Relaxed structures: RbMgAgTe2

The outermost plane of Te on both faces of a (100) film of RbMgAgTe2 was replaced by S or Se. The film has 20 atoms in its cell. They relaxed, at the in-plane lattice that an earlier step gave it.

A (100) film of RbMgAgTe2, about 9 Å thick, relaxed in PBEsol (VASP):
20
Lattice="4.4825 0 0 0 15.3097 0 0 0 19.7237" pbc="T T F"
Te 2.241 12.99 4.824
Mg 0 11.603 5.42
Rb 0 15.291 6.96
Ag 2.241 11.474 7.31
Te 2.241 2.832 7.414
Te 0 9.69 7.416
Rb 2.241 6.825 7.63
Ag 0 3.877 8.383
Te 2.241 13.418 9.35
Mg 0 11.514 9.578
Mg 2.241 3.859 10.146
Te 0 5.763 10.374
Ag 2.241 11.532 11.341
Rb 0 14.48 12.094
Te 2.241 2.035 12.307
Te 0 10.486 12.31
Ag 0 3.819 12.414
Rb 2.241 7.636 12.764
Mg 2.241 3.948 14.304
Te 0 5.335 14.9

A (100) film of RbMgAgTe2, about 9 Å thick, relaxed in GAM (VASP):
20
Lattice="4.4825 0 0 0 15.3097 0 0 0 19.7237" pbc="T T F"
Te 2.241 12.892 4.298
Mg 0 11.512 5.072
Rb 0 15.289 6.6
Ag 2.241 11.62 6.974
Te 0 9.704 7.239
Te 2.241 2.813 7.359
Rb 2.241 6.825 7.54
Ag 0 3.864 8.449
Te 2.241 13.479 9.232
Mg 0 11.516 9.496
Mg 2.241 3.862 10.227
Te 0 5.824 10.491
Ag 2.241 11.519 11.275
Rb 0 14.48 12.183
Te 0 10.467 12.365
Te 2.241 2.049 12.485
Ag 0 3.966 12.75
Rb 2.241 7.634 13.124
Mg 2.241 3.858 14.652
Te 0 5.237 15.426

A (100) film of RbMgAgTe2, about 9 Å thick, relaxed in r2SCAN (our DFT code):
20
Lattice="4.4825 0 0 0 15.3097 0 0 0 19.7237" pbc="T T F"
Te 2.241 12.931 4.629
Mg 0 11.56 5.263
Rb 0 15.267 6.83
Ag 2.241 11.546 7.193
Te 0 9.725 7.344
Te 2.241 2.806 7.438
Rb 2.241 6.842 7.613
Ag 0 3.88 8.406
Te 2.241 13.432 9.314
Mg 0 11.524 9.543
Mg 2.241 3.869 10.181
Te 0 5.777 10.41
Ag 2.241 11.535 11.318
Rb 0 14.497 12.111
Te 0 10.461 12.286
Te 2.241 2.07 12.38
Ag 0 3.891 12.53
Rb 2.241 7.612 12.894
Mg 2.241 3.905 14.461
Te 0 5.276 15.095

A (100) film of RbMgAgTe2, about 9 Å thick, with S for the outermost Te, relaxed in PBEsol (VASP):
20
Lattice="4.4825 0 0 0 15.3097 0 0 0 23.0786" pbc="T T F"
S 2.241 12.779 6.937
Mg 0 11.824 7.198
Rb 0 15.248 8.681
Te 2.241 2.786 9.073
Te 0 9.733 9.051
Ag 2.241 11.444 9.204
Rb 2.241 6.873 9.261
Ag 0 3.867 10.014
Te 2.241 13.459 11.129
Mg 0 11.499 11.295
Mg 2.241 3.844 11.783
Te 0 5.804 11.949
Ag 2.241 11.522 13.065
Rb 0 14.528 13.818
Ag 0 3.789 13.875
Te 2.241 2.079 14.027
Te 0 10.441 14.006
Rb 2.241 7.594 14.398
Mg 2.241 4.17 15.881
S 0 5.125 16.141

A (100) film of RbMgAgTe2, about 9 Å thick, with S for the outermost Te, relaxed in GAM (VASP):
20
Lattice="4.4825 0 0 0 15.3097 0 0 0 23.0786" pbc="T T F"
S 2.241 12.711 6.698
Mg 0 11.758 6.922
Rb 0 15.251 8.304
Te 0 9.703 8.868
Te 2.241 2.821 9.012
Rb 2.241 6.782 9.048
Ag 2.241 11.46 9.268
Ag 0 3.786 10.2
Te 2.241 13.66 11.079
Mg 0 11.581 11.201
Mg 2.241 3.927 11.877
Te 0 6.005 12
Ag 2.241 11.441 12.878
Ag 0 3.805 13.81
Rb 0 14.437 14.03
Te 0 10.476 14.066
Te 2.241 2.048 14.211
Rb 2.241 7.597 14.774
Mg 2.241 4.103 16.157
S 0 5.056 16.381

A (100) film of RbMgAgTe2, about 9 Å thick, with S for the outermost Te, relaxed in r2SCAN (our DFT code):
20
Lattice="4.4825 0 0 0 15.3097 0 0 0 23.0786" pbc="T T F"
S 2.241 12.729 6.809
Mg 0 11.783 7.092
Rb 0 15.217 8.586
Te 2.241 2.775 9.042
Te 0 9.759 9.038
Rb 2.241 6.875 9.183
Ag 2.241 11.498 9.17
Ag 0 3.881 9.983
Te 2.241 13.479 11.141
Mg 0 11.518 11.309
Mg 2.241 3.863 11.77
Te 0 5.824 11.938
Ag 2.241 11.536 13.096
Ag 0 3.843 13.909
Rb 0 14.53 13.896
Te 2.241 2.104 14.041
Te 0 10.43 14.036
Rb 2.241 7.562 14.493
Mg 2.241 4.128 15.986
S 0 5.074 16.27

A (100) film of RbMgAgTe2, about 9 Å thick, with Se for the outermost Te, relaxed in PBEsol (VASP):
20
Lattice="4.4825 0 0 0 15.3097 0 0 0 23.0786" pbc="T T F"
Se 2.241 12.873 6.827
Mg 0 11.741 7.215
Rb 0 15.259 8.674
Te 2.241 2.812 9.029
Te 0 9.71 9.116
Rb 2.241 6.845 9.236
Ag 2.241 11.443 9.185
Ag 0 3.875 9.985
Te 2.241 13.446 11.133
Mg 0 11.509 11.327
Mg 2.241 3.854 11.752
Te 0 5.791 11.945
Ag 2.241 11.53 13.094
Rb 0 14.5 13.842
Ag 0 3.788 13.894
Te 2.241 2.055 13.962
Te 0 10.467 14.049
Rb 2.241 7.604 14.405
Mg 2.241 4.086 15.863
Se 0 5.218 16.251

A (100) film of RbMgAgTe2, about 9 Å thick, with Se for the outermost Te, relaxed in GAM (VASP):
20
Lattice="4.4825 0 0 0 15.3097 0 0 0 23.0786" pbc="T T F"
Se 2.241 12.801 6.425
Mg 0 11.646 6.861
Rb 0 15.269 8.266
Te 0 9.682 8.881
Te 2.241 2.799 9.054
Rb 2.241 6.777 9.097
Ag 2.241 11.527 9.06
Ag 0 3.846 10.162
Te 2.241 13.61 11.017
Mg 0 11.555 11.171
Mg 2.241 3.9 11.907
Te 0 5.955 12.061
Ag 2.241 11.501 12.917
Ag 0 3.872 14.018
Te 0 10.454 14.025
Rb 0 14.432 13.982
Te 2.241 2.027 14.197
Rb 2.241 7.614 14.812
Mg 2.241 3.991 16.218
Se 0 5.146 16.654

A (100) film of RbMgAgTe2, about 9 Å thick, with Se for the outermost Te, relaxed in r2SCAN (our DFT code):
20
Lattice="4.4825 0 0 0 15.3097 0 0 0 23.0786" pbc="T T F"
Se 2.241 12.818 6.669
Mg 0 11.7 7.077
Rb 0 15.226 8.566
Te 2.241 2.788 9.035
Te 0 9.742 9.069
Ag 2.241 11.508 9.116
Rb 2.241 6.857 9.185
Ag 0 3.885 9.983
Te 2.241 13.467 11.123
Mg 0 11.523 11.314
Mg 2.241 3.868 11.765
Te 0 5.812 11.956
Ag 2.241 11.54 13.096
Rb 0 14.511 13.894
Te 2.241 2.087 14.01
Ag 0 3.853 13.962
Te 0 10.443 14.044
Rb 2.241 7.571 14.513
Mg 2.241 4.045 16.001
Se 0 5.163 16.409
